Relaxed structures: P212121 As2O5(101) on P63/mmc BN(0001)

1 cell of As2O5(101) on 16 of BN(0001), with [010] along [1-100]; the film is strained by +2.3% and +1.9% in the plane and −0.9% along its normal. The learned potential PET-MAD placed the film on the substrate, for up to three pairs of terminations. DFT then relaxed up to 6 Å on each side of the interface, with the rest of the substrate held and the rest of the film rigid, and the same atoms of each slab alone.

The interface (40 As, 96 B, 96 N and 100 O atoms), relaxed in r2SCAN+rVV10:
332
Lattice="0 8.6682 0 -10.0092 0 0 0 0 53.76" pbc="T T F"
N -8.742 0.723 7.221
N -6.239 0.723 7.221
N -3.737 0.723 7.221
N -1.235 0.723 7.221
B -9.992 1.445 7.221
B -7.49 1.445 7.221
B -4.988 1.445 7.221
B -2.486 1.445 7.221
N -9.993 2.89 7.221
N -7.49 2.89 7.221
N -4.988 2.89 7.221
N -2.486 2.89 7.221
B -8.741 3.612 7.221
B -6.239 3.612 7.221
B -3.737 3.612 7.221
B -1.234 3.612 7.221
N -8.742 5.057 7.221
N -6.239 5.057 7.221
N -3.737 5.057 7.221
N -1.235 5.057 7.221
B -9.992 5.779 7.221
B -7.49 5.779 7.221
B -4.988 5.779 7.221
B -2.486 5.779 7.221
N -9.993 7.224 7.221
N -7.49 7.224 7.221
N -4.988 7.224 7.221
N -2.486 7.224 7.221
B -8.741 7.946 7.221
B -6.239 7.946 7.221
B -3.737 7.946 7.221
B -1.234 7.946 7.221
B -8.768 0.713 10.544
B -6.265 0.713 10.544
B -3.763 0.713 10.544
B -1.261 0.713 10.544
N -7.517 1.436 10.544
N -5.014 1.436 10.544
N -2.512 1.436 10.544
N -0.01 1.436 10.544
B -7.516 2.88 10.544
B -5.014 2.88 10.544
B -2.512 2.88 10.544
B -0.01 2.88 10.544
N -8.768 3.603 10.544
N -6.266 3.603 10.544
N -3.763 3.603 10.544
N -1.261 3.603 10.544
B -8.768 5.047 10.544
B -6.265 5.047 10.544
B -3.763 5.047 10.544
B -1.261 5.047 10.544
N -7.517 5.77 10.544
N -5.014 5.77 10.544
N -2.512 5.77 10.544
N -0.01 5.77 10.544
B -7.516 7.214 10.544
B -5.014 7.214 10.544
B -2.512 7.214 10.544
B -0.01 7.214 10.544
N -8.768 7.937 10.544
N -6.266 7.937 10.544
N -3.763 7.937 10.544
N -1.261 7.937 10.544
N -8.758 0.722 13.913
N -6.256 0.722 13.913
N -3.753 0.722 13.913
N -1.251 0.722 13.913
B -7.507 1.445 13.913
B -5.005 1.445 13.913
B -2.502 1.445 13.913
B 0 1.445 13.913
N -7.507 2.889 13.913
N -5.005 2.889 13.913
N -2.502 2.889 13.913
N 0 2.889 13.913
B -8.758 3.612 13.913
B -6.256 3.612 13.913
B -3.753 3.612 13.913
B -1.251 3.612 13.913
N -8.758 5.056 13.913
N -6.256 5.056 13.913
N -3.753 5.056 13.913
N -1.251 5.056 13.913
B -7.507 5.779 13.913
B -5.005 5.779 13.913
B -2.502 5.779 13.913
B 0 5.779 13.913
N -7.507 7.223 13.913
N -5.005 7.223 13.913
N -2.502 7.223 13.913
N 0 7.223 13.913
B -8.758 7.946 13.913
B -6.256 7.946 13.913
B -3.753 7.946 13.913
B -1.251 7.946 13.913
B -8.758 0.722 17.148
B -6.256 0.722 17.148
B -3.753 0.722 17.148
B -1.251 0.722 17.148
N -7.507 1.445 17.148
N -5.005 1.445 17.148
N -2.502 1.445 17.148
N 0 1.445 17.148
B -7.507 2.889 17.148
B -5.005 2.889 17.148
B -2.502 2.889 17.148
B 0 2.889 17.148
N -8.758 3.612 17.148
N -6.256 3.612 17.148
N -3.753 3.612 17.148
N -1.251 3.612 17.148
B -8.758 5.056 17.148
B -6.256 5.056 17.148
B -3.753 5.056 17.148
B -1.251 5.056 17.148
N -7.507 5.779 17.148
N -5.005 5.779 17.148
N -2.502 5.779 17.148
N 0 5.779 17.148
B -7.507 7.223 17.148
B -5.005 7.223 17.148
B -2.502 7.223 17.148
B 0 7.223 17.148
N -8.758 7.946 17.148
N -6.256 7.946 17.148
N -3.753 7.946 17.148
N -1.251 7.946 17.148
N -8.759 0.747 20.407
N -6.257 0.747 20.42
N -3.755 0.747 20.405
N -1.252 0.748 20.392
B -7.507 1.469 20.416
B -5.006 1.469 20.417
B -2.504 1.47 20.396
B 0 1.47 20.395
N -7.507 2.914 20.422
N -5.005 2.914 20.423
N -2.503 2.914 20.403
N -0.001 2.914 20.403
B -8.758 3.636 20.414
B -6.256 3.637 20.425
B -3.755 3.637 20.415
B -1.252 3.637 20.402
N -8.759 5.081 20.416
N -6.257 5.081 20.43
N -3.754 5.081 20.418
N -1.252 5.081 20.404
B -7.508 5.804 20.424
B -5.006 5.804 20.426
B -2.503 5.803 20.41
B 0 5.804 20.409
N -7.508 7.248 20.42
N -5.005 7.248 20.419
N -2.503 7.248 20.402
N -0.001 7.249 20.401
B -8.758 7.97 20.407
B -6.256 7.97 20.422
B -3.755 7.971 20.408
B -1.252 7.97 20.394
B -1.244 0.759 23.518
B -8.748 0.759 23.649
B -3.754 0.756 23.637
N -10.001 1.485 23.573
N -2.498 1.484 23.559
B -10 2.934 23.633
B -2.499 2.933 23.629
B -10.001 7.258 23.638
B -2.501 7.259 23.644
N -1.246 7.984 23.575
B -6.25 0.756 23.72
N -7.501 1.482 23.718
N -4.999 1.482 23.703
B -7.502 2.929 23.728
B -5.002 2.926 23.724
N -3.749 3.649 23.72
N -1.247 3.649 23.66
N -8.752 3.651 23.704
B -8.753 5.098 23.723
B -3.749 5.098 23.733
B -1.245 5.099 23.689
N -10.004 5.818 23.668
N -2.497 5.818 23.7
B -7.499 7.26 23.732
B -5 7.261 23.743
N -8.752 7.985 23.683
N -6.252 7.983 23.725
N -3.747 7.985 23.671
N -6.25 3.649 23.765
B -6.25 5.097 23.77
N -7.501 5.817 23.76
N -4.999 5.817 23.76
As -1.46 0.975 26.355
O -3.192 1.405 26.649
O -0.412 4.916 26.61
O -5.073 7.455 26.684
O -0.658 2.161 27.418
O -2.803 3.865 27.374
O -1.28 8.192 27.433
As -1.069 3.858 27.619
O -5.459 1.512 27.675
As -3.973 2.552 27.73
O -7.969 6.093 27.652
O -5.132 3.967 27.761
O -7.878 4.651 27.752
As -5.361 8.428 27.926
O -6.91 8.266 28.685
As -6.468 4.292 28.784
As -0.93 7.929 29.079
O -4.022 8.357 29.062
O -3.384 2.299 29.317
O -0.657 3.844 29.299
O -1.363 6.292 29.254
O -9.258 8.09 29.328
As -7.852 6.845 29.353
O -6.258 5.793 29.51
O -6.805 2.982 29.784
O -1.693 0.44 30.008
O -8.842 5.535 30.092
As -3.542 0.829 30.367
As -0.562 5.192 30.499
O -5.254 1.166 30.818
O -2.372 4.74 30.927
O -7.295 7.323 31.009
O -4.802 3.799 31.299
O -3.504 8.036 31.431
As -6.146 2.55 31.517
O -7.674 1.49 31.613
O -2.8 1.901 31.681
O -10.001 3.931 31.703
O -0.672 6.585 31.652
As -3.177 3.569 31.811
O -7.145 4.036 32.097
As -7.659 8.517 32.112
As -8.688 4.176 32.769
O -9.182 8.347 32.818
As -3.157 7.919 33.079
O -6.311 8.302 33.138
O -5.614 2.262 33.204
O -8.653 5.803 33.29
O -3.622 6.28 33.283
As -0.184 6.873 33.356
O -2.914 3.733 33.467
O -1.523 8.158 33.529
O -9.058 2.971 33.9
O -3.929 0.424 34.008
O -1.13 5.494 33.999
As -5.743 0.881 34.352
As -2.821 5.208 34.565
O -7.454 1.17 34.841
O -4.614 4.813 34.981
O -9.599 7.286 35.047
O -7.027 3.797 35.33
O -5.689 8.073 35.469
O -9.877 1.474 35.641
As -8.36 2.539 35.556
O -5.022 1.957 35.654
O -2.227 3.927 35.749
O -2.876 6.601 35.694
As -5.413 3.608 35.851
O -9.375 4.036 36.145
As -9.89 8.517 36.16
As -0.909 4.176 36.816
O -1.404 8.347 36.866
As -5.388 7.919 37.127
O -8.542 8.302 37.186
O -7.844 2.262 37.252
O -0.875 5.803 37.338
O -5.853 6.28 37.331
As -2.414 6.873 37.404
O -5.145 3.733 37.515
O -3.753 8.158 37.577
O -1.28 2.971 37.948
O -3.361 5.494 38.047
O -6.16 0.424 38.056
As -7.973 0.881 38.4
As -5.052 5.208 38.613
O -9.685 1.17 38.889
O -6.845 4.813 39.029
O -1.821 7.286 39.095
O -9.258 3.797 39.378
O -7.92 8.073 39.517
As -0.582 2.539 39.604
O -2.098 1.474 39.689
O -7.253 1.957 39.703
O -5.107 6.601 39.742
O -4.458 3.927 39.797
As -7.644 3.608 39.898
O -1.597 4.036 40.193
As -2.111 8.517 40.208
As -3.14 4.176 40.864
O -3.634 8.347 40.914
As -7.619 7.919 41.175
O -0.071 2.252 41.302
O -8.016 6.249 41.315
O -0.778 8.277 41.26
O -3.132 5.8 41.397
As -4.644 6.863 41.451
O -7.348 3.697 41.553
O -5.987 8.123 41.657
O -3.515 2.994 41.976
O -8.411 0.42 42.087
O -5.573 5.487 42.116
As -0.216 0.877 42.474
As -7.276 5.164 42.612
O -1.944 1.222 42.862
O -9.133 4.803 43.007
O -4.031 7.275 43.206
O -4.53 1.436 43.449
As -2.952 2.505 43.626
O -9.452 1.991 43.742
O -1.554 3.768 43.699
O -7.407 6.633 43.669
O -0.144 8.184 43.681
O -6.788 4.019 43.902
As -9.883 3.624 43.953
As -4.343 8.605 44.19
O -3.911 3.912 44.3
As -5.462 4.084 45.056
O -2.914 0.295 45.189
O -5.687 8.299 45.21
O -2.842 1.727 45.317
O -5.363 5.841 45.307
As -6.83 6.884 45.258
As -9.744 8.172 45.36
O -0.108 6.46 45.543
O -9.51 3.877 45.601
O -8.005 8.2 45.601
O -5.777 3.124 46.293
O -0.405 0.507 46.413
O -7.608 5.765 46.386
As -9.335 5.328 46.672

The strained slab of P212121 As2O5(101) alone (40 As and 100 O atoms), relaxed in r2SCAN+rVV10:
140
Lattice="0 8.6682 0 -10.0092 0 0 0 0 33.6" pbc="T T F"
As -1.471 0.936 6.622
O -3.186 1.387 6.917
O -0.375 4.835 6.911
O -5.062 7.422 6.993
O -0.653 2.091 7.7
O -2.784 3.818 7.694
O -1.278 8.16 7.699
As -1.047 3.798 7.926
O -5.431 1.476 8.008
As -3.952 2.51 8.049
O -7.952 6.035 7.977
O -5.102 3.921 8.094
O -7.855 4.597 8.074
As -5.342 8.384 8.241
O -6.892 8.223 9.008
As -6.445 4.245 9.105
As -0.92 7.888 9.352
O -3.999 8.31 9.374
O -3.344 2.24 9.627
O -0.638 3.788 9.609
O -1.346 6.251 9.551
O -9.249 8.048 9.602
As -7.84 6.803 9.663
O -6.247 5.746 9.838
O -6.785 2.932 10.104
O -1.669 0.388 10.303
O -8.836 5.497 10.405
As -3.519 0.775 10.679
As -0.55 5.146 10.808
O -5.233 1.118 11.131
O -2.357 4.687 11.237
O -7.294 7.279 11.326
O -4.784 3.748 11.616
O -3.486 7.988 11.749
As -6.131 2.499 11.831
O -7.66 1.438 11.916
O -2.778 1.845 11.996
O -9.988 3.883 12.019
O -0.661 6.541 11.964
As -3.158 3.514 12.124
O -7.129 3.99 12.411
As -7.643 8.471 12.426
As -8.672 4.131 13.083
O -9.166 8.302 13.132
As -3.141 7.874 13.393
O -5.598 2.217 13.518
O -6.296 8.257 13.452
O -8.638 5.758 13.604
O -3.606 6.235 13.597
As -0.168 6.828 13.67
O -2.898 3.688 13.781
O -1.507 8.113 13.844
O -9.042 2.926 14.214
O -3.913 0.378 14.322
O -1.114 5.448 14.313
As -5.727 0.836 14.666
As -2.805 5.162 14.879
O -7.438 1.125 15.155
O -4.599 4.768 15.296
O -9.584 7.241 15.361
O -7.011 3.752 15.645
O -5.674 8.027 15.783
As -8.345 2.494 15.87
O -9.861 1.428 15.955
O -5.006 1.912 15.969
O -2.861 6.556 16.008
O -2.212 3.882 16.064
As -5.398 3.563 16.165
O -9.36 3.99 16.459
As -9.874 8.471 16.474
As -0.894 4.131 17.131
O -1.388 8.302 17.18
As -5.372 7.874 17.441
O -8.527 8.257 17.5
O -7.829 2.217 17.566
O -5.837 6.235 17.645
O -0.86 5.758 17.652
As -2.399 6.828 17.718
O -5.129 3.688 17.829
O -3.738 8.113 17.892
O -1.264 2.926 18.262
O -6.144 0.378 18.37
O -3.345 5.448 18.361
As -7.958 0.836 18.714
As -5.036 5.162 18.927
O -9.669 1.125 19.203
O -6.829 4.768 19.344
O -1.805 7.241 19.409
O -9.242 3.752 19.692
O -7.904 8.027 19.831
As -0.566 2.494 19.918
O -2.082 1.428 20.003
O -7.237 1.912 20.017
O -4.442 3.882 20.112
O -5.092 6.556 20.056
As -7.628 3.563 20.213
O -1.581 3.99 20.507
As -2.096 8.471 20.522
As -3.124 4.131 21.179
O -3.619 8.302 21.228
As -7.603 7.874 21.489
O -0.055 2.207 21.617
O -8 6.204 21.629
O -0.762 8.232 21.574
O -3.116 5.755 21.711
As -4.628 6.818 21.766
O -7.332 3.652 21.867
O -5.971 8.078 21.971
O -3.499 2.949 22.291
O -8.395 0.375 22.401
O -5.557 5.442 22.43
As -0.201 0.832 22.788
As -7.26 5.119 22.927
O -1.928 1.176 23.177
O -9.118 4.758 23.321
O -4.016 7.23 23.52
O -4.514 1.391 23.763
As -2.936 2.46 23.94
O -1.539 3.723 24.013
O -7.391 6.588 23.983
O -0.128 8.138 23.995
O -9.436 1.946 24.056
O -6.772 3.974 24.216
As -9.867 3.578 24.267
As -4.327 8.559 24.504
O -3.895 3.867 24.614
As -5.446 4.039 25.37
O -2.899 0.249 25.503
O -5.671 8.254 25.524
O -2.827 1.681 25.631
O -5.347 5.795 25.622
As -6.815 6.839 25.572
As -9.729 8.127 25.675
O -9.495 3.832 25.915
O -0.092 6.415 25.857
O -7.989 8.155 25.916
O -5.762 3.079 26.607
O -0.39 0.462 26.727
O -7.592 5.72 26.701
As -9.319 5.283 26.986
